Relaxed surfaces of MoCZr2NB (Cmcm)

Miller indices refer to the conventional cell with roughly a = 3.2 Å, b = 27.4 Å, c = 3.2 Å. A slab's termination, or an adsorbate's site, needn't be the most stable one. Unless it was free, the lattice is the bulk crystal's, which may come from another functional.

A (010) slab (2 B, 2 C, 2 Mo, 2 N and 4 Zr atoms), relaxed in r2SCAN:
12
Lattice="3.2292 0 0 0 3.2466 0 0 0 26.2515" pbc="T T F"
N 2.422 0 7.522
Zr 0.807 1.623 7.648
C 0.807 1.623 9.766
Zr 2.422 0 9.904
Mo 0.807 1.623 11.933
B 2.422 0 12.603
B 0.807 0 13.649
Mo 2.422 1.623 14.319
Zr 0.807 0 16.347
C 2.422 1.623 16.486
Zr 2.422 1.623 18.603
N 0.807 0 18.729
